Relaxed point defects in Sr9Bi2Te6 (C2/m)

Each is one defect in a periodic cell, named by the atoms that it adds and removes. Nearby atoms may have rearranged, and its site needn't be the most stable one. Unless it was free, the lattice is the bulk crystal's, which may come from another functional.

One Te vacancy (Bi12Sr54Te35), relaxed in r2SCAN+rVV10:
101
Lattice="7.8698 -7.0927 0.0918 7.8698 7.0927 0.0918 -3.8592 0 35.1919" pbc="T T T"
Sr 7.886 -2.361 0.154
Sr 7.886 2.361 0.154
Bi 5.789 -4.738 1.267
Bi 5.823 0 1.314
Bi 5.789 4.738 1.267
Sr 3.545 -2.363 1.828
Sr 3.545 2.363 1.828
Sr 11.366 0 1.912
Sr 7.675 -4.735 3.877
Sr 7.675 4.735 3.877
Sr 7.561 0 4.045
Bi 2.076 0 4.193
Bi 9.903 -2.357 4.276
Bi 9.903 2.357 4.276
Sr 3.93 -2.35 5.749
Sr 3.93 2.35 5.749
Sr 11.758 0 5.84
Te 6.077 -4.735 6.705
Te 6.077 4.735 6.705
Sr 0.43 0 7.483
Sr 8.279 -2.358 7.558
Sr 8.279 2.358 7.558
Te 2.488 -2.371 8.649
Te 2.488 2.371 8.649
Te 10.334 0 8.749
Sr 4.668 0 9.591
Sr 4.631 -4.735 9.68
Sr 4.631 4.735 9.68
Te -1.092 0 10.545
Te 6.776 -2.359 10.615
Te 6.776 2.359 10.615
Sr 8.879 -4.729 11.698
Sr 8.871 0 11.708
Sr 8.879 4.729 11.698
Te 3.164 0 12.596
Te 11.013 -2.363 12.734
Te 11.013 2.363 12.734
Sr 5.285 -2.361 13.634
Sr 5.285 2.361 13.634
Sr 13.156 0 13.738
Te 7.41 -4.726 14.681
Te 7.407 0 14.688
Te 7.41 4.726 14.681
Sr 1.68 0 15.605
Sr 9.54 -2.364 15.719
Sr 9.54 2.364 15.719
Te 3.807 -2.363 16.636
Te 3.807 2.363 16.636
Te 11.675 0 16.735
Sr 5.936 -4.728 17.672
Sr 5.933 0 17.676
Sr 5.936 4.728 17.672
Te 0.196 0 18.606
Te 8.062 -2.364 18.708
Te 8.062 2.364 18.708
Sr 2.327 -2.363 19.63
Sr 2.327 2.363 19.63
Sr 10.197 0 19.726
Te 4.462 -4.728 20.661
Te 4.461 0 20.664
Te 4.462 4.728 20.661
Sr -1.283 0 21.614
Sr 6.584 -2.364 21.71
Sr 6.584 2.364 21.71
Te 0.857 -2.365 22.622
Te 0.857 2.365 22.622
Te 8.726 0 22.714
Sr 3 -4.729 23.65
Sr 3 4.729 23.65
Sr 2.997 0 23.652
Te 5.096 -2.364 24.725
Te 5.096 2.364 24.725
Te 12.968 0 24.815
Sr 7.239 -4.728 25.686
Sr 7.239 0 25.684
Sr 7.239 4.728 25.686
Te 1.524 0 26.615
Te 9.397 -2.362 26.704
Te 9.397 2.362 26.704
Sr 3.587 -2.365 27.797
Sr 3.587 2.365 27.797
Sr 11.463 0 27.892
Te 5.803 -4.724 28.679
Te 5.802 0 28.676
Te 5.803 4.724 28.679
Sr 0.119 0 29.537
Sr 7.996 -2.358 29.624
Sr 7.996 2.358 29.624
Bi 1.944 -2.366 31.125
Bi 1.944 2.366 31.125
Bi 9.835 0 31.226
Sr 4.212 -4.718 31.521
Sr 4.195 0 31.506
Sr 4.212 4.718 31.521
Sr 0.486 0 33.511
Sr 8.339 -2.365 33.577
Sr 8.339 2.365 33.577
Bi 6.069 0 34.116
Bi 6.078 -4.731 34.151
Bi 6.078 4.731 34.151
Sr 11.865 0 35.371
